Relaxed structures: Fm-3m LiI(100) on Ibam Na3AgO2(110)

4 cells of LiI(100) on 2 of Na3AgO2(110), with [001] along [001]; the film is strained by +0.9% and −2.3% in the plane and +0.7% along its normal. The learned potential PET-MAD placed the film on the substrate, for up to three pairs of terminations. DFT then relaxed up to 6 Å on each side of the interface, with the rest of the substrate held and the rest of the film rigid, and the same atoms of each slab alone.

The interface (20 Ag, 28 I, 28 Li, 60 Na and 40 O atoms), relaxed in r2SCAN+rVV10:
176
Lattice="5.8319 0 0 0 12.0514 0 0 0 60.48" pbc="T T F"
Na 4.107 0.372 7.853
Na 1.192 6.398 7.853
O 5.536 1.925 8.344
O 2.62 7.951 8.344
Na 1.273 3.345 9.007
Na 4.37 3.701 8.968
Na 4.189 9.371 9.007
Na 1.454 9.727 8.968
O 0.104 5.243 9.533
O 3.02 11.269 9.533
Ag 2.864 1.202 10.182
Ag 5.754 1.171 10.231
Ag 2.838 7.196 10.231
Ag 5.78 7.227 10.182
O 2.88 3.207 10.765
O 5.796 9.233 10.765
Na 1.472 4.893 11.357
Na 4.392 4.91 11.351
Na 1.476 10.936 11.351
Na 4.388 10.919 11.357
O 0.014 0.518 12.208
O 2.93 6.544 12.208
Na 1.443 2.382 12.598
Na 4.363 2.386 12.593
Na 1.447 8.412 12.593
Na 4.359 8.408 12.598
O 5.826 4.226 13.034
O 2.91 10.252 13.034
Na 1.458 5.903 13.856
Na 4.374 5.903 13.856
Na 1.458 11.929 13.856
Na 4.374 11.929 13.856
O 2.916 1.617 14.34
O 0 7.643 14.34
Ag 0 3.59 15.014
Ag 2.916 3.59 15.014
Ag 0 9.616 15.014
Ag 2.916 9.616 15.014
O 2.916 5.564 15.689
O 0 11.589 15.689
Na 1.458 1.278 16.173
Na 4.374 1.278 16.173
Na 1.458 7.303 16.173
Na 4.374 7.303 16.173
O 0 2.949 16.998
O 2.916 8.975 16.998
Na 1.458 4.799 17.427
Na 4.374 4.799 17.427
Na 1.458 10.825 17.427
Na 4.374 10.825 17.427
O 2.916 0.623 17.856
O 0 6.649 17.856
Na 1.458 2.295 18.682
Na 4.374 2.295 18.682
Na 1.458 8.32 18.682
Na 4.374 8.32 18.682
O 2.916 4.035 19.166
O 0 10.06 19.166
Ag 0 6.008 19.84
Ag 2.916 6.008 19.84
Ag 0 12.034 19.84
Ag 2.916 12.034 19.84
O 0 1.955 20.515
O 2.916 7.981 20.515
Na 1.458 3.695 20.999
Na 4.374 3.695 20.999
Na 1.458 9.721 20.999
Na 4.374 9.721 20.999
O 0 5.367 21.824
O 2.916 11.392 21.824
Na 1.458 1.191 22.253
Na 4.374 1.191 22.253
Na 1.458 7.217 22.253
Na 4.374 7.217 22.253
O 2.916 3.041 22.682
O 0 9.067 22.682
Na 1.458 4.712 23.508
Na 4.374 4.712 23.508
Na 1.458 10.738 23.508
Na 4.374 10.738 23.508
O 0 0.426 23.991
O 2.916 6.452 23.991
Ag 0 2.4 24.666
Ag 2.916 2.4 24.666
Ag 0 8.425 24.666
Ag 2.916 8.425 24.666
O 0 4.373 25.341
O 2.916 10.398 25.341
Na 1.458 0.087 25.824
Na 4.374 0.087 25.824
Na 1.458 6.113 25.824
Na 4.374 6.113 25.824
O 2.921 1.761 26.643
O 0.003 7.795 26.658
Na 1.473 3.608 27.076
Na 4.388 3.603 27.089
Na 1.464 9.626 27.116
Na 4.384 9.632 27.101
O 2.905 5.476 27.492
O 5.821 11.479 27.507
Na 1.451 1.079 28.295
Na 4.362 1.096 28.321
Na 4.36 7.121 28.341
Na 1.445 7.125 28.377
O 0.034 2.803 28.862
O 2.933 8.807 28.984
Ag 0.059 4.803 29.467
Ag 3.004 4.813 29.457
Ag 2.967 10.818 29.511
Ag 0.063 10.886 29.507
O 2.862 0.76 30.085
O 5.753 6.777 30.146
Na 1.63 2.597 30.524
Na 4.472 2.244 30.736
Na 4.56 8.64 30.655
Na 1.447 8.348 30.854
O 3.223 4.016 31.343
O 0.247 10.184 31.447
Na 4.772 5.584 31.882
Na 1.815 11.826 31.858
Li 2.726 3.556 32.92
Li 5.567 10.201 33.111
I 0.33 2.309 33.482
I 0.327 7.585 34.145
I 3.19 10.694 34.401
Li 0.379 4.792 35.02
I 3.291 5.077 34.975
Li 3.148 7.963 34.969
Li 3.243 11.001 37.334
I 0.324 10.898 37.646
I 3.248 1.854 37.656
I 3.245 7.961 37.75
Li 3.262 4.734 37.82
I 0.347 4.887 37.795
Li 0.332 1.703 37.902
Li 0.325 8.017 37.857
I 0.335 1.876 40.742
Li 3.251 1.876 40.742
Li 0.335 4.889 40.742
I 3.251 4.889 40.742
I 0.335 7.902 40.742
Li 3.251 7.902 40.742
Li 0.335 10.915 40.742
I 3.251 10.915 40.742
Li 0.335 1.876 43.749
I 3.251 1.876 43.749
I 0.335 4.889 43.749
Li 3.251 4.889 43.749
Li 0.335 7.902 43.749
I 3.251 7.902 43.749
I 0.335 10.915 43.749
Li 3.251 10.915 43.749
I 0.335 1.876 46.755
Li 3.251 1.876 46.755
Li 0.335 4.889 46.755
I 3.251 4.889 46.755
I 0.335 7.902 46.755
Li 3.251 7.902 46.755
Li 0.335 10.915 46.755
I 3.251 10.915 46.755
I 3.26 1.877 49.686
I 0.344 4.889 49.686
I 3.26 7.902 49.686
I 0.344 10.915 49.686
Li 0.349 1.889 49.822
Li 3.265 4.901 49.822
Li 0.349 7.914 49.822
Li 3.265 10.927 49.822
Li 3.249 1.882 52.485
Li 0.333 4.895 52.485
Li 3.249 7.908 52.485
Li 0.333 10.921 52.485
I 0.333 1.876 52.76
I 3.249 4.889 52.76
I 0.333 7.902 52.76
I 3.249 10.915 52.76

The strained slab of Fm-3m LiI(100) alone (28 I and 28 Li atoms), relaxed in r2SCAN+rVV10:
56
Lattice="5.8319 0 0 0 12.0514 0 0 0 32" pbc="T T F"
I 0.334 1.908 6.989
I 3.249 4.921 6.989
I 0.334 7.934 6.989
I 3.249 10.947 6.989
Li 3.248 1.911 7.264
Li 0.332 4.924 7.264
Li 3.248 7.937 7.264
Li 0.332 10.95 7.264
Li 0.333 1.913 9.93
Li 3.249 4.926 9.93
Li 0.333 7.939 9.93
Li 3.249 10.952 9.93
I 3.249 1.91 10.064
I 0.334 4.923 10.064
I 3.249 7.936 10.064
I 0.334 10.949 10.064
I 0.332 1.909 12.993
Li 3.248 1.909 12.993
Li 0.332 4.922 12.993
I 3.248 4.922 12.993
I 0.332 7.935 12.993
Li 3.248 7.935 12.993
Li 0.332 10.948 12.993
I 3.248 10.948 12.993
Li 0.332 1.909 16
I 3.248 1.909 16
I 0.332 4.922 16
Li 3.248 4.922 16
Li 0.332 7.935 16
I 3.248 7.935 16
I 0.332 10.948 16
Li 3.248 10.948 16
I 0.332 1.909 19.006
Li 3.248 1.909 19.006
Li 0.332 4.922 19.006
I 3.248 4.922 19.006
I 0.332 7.935 19.006
Li 3.248 7.935 19.006
Li 0.332 10.948 19.006
I 3.248 10.948 19.006
I 3.256 1.91 21.937
I 0.34 4.923 21.937
I 3.256 7.935 21.937
I 0.34 10.948 21.937
Li 0.346 1.921 22.073
Li 3.262 4.934 22.073
Li 0.346 7.947 22.073
Li 3.262 10.96 22.073
Li 3.245 1.915 24.736
Li 0.33 4.928 24.736
Li 3.245 7.941 24.736
Li 0.33 10.954 24.736
I 0.33 1.909 25.011
I 3.246 4.922 25.011
I 0.33 7.935 25.011
I 3.246 10.948 25.011
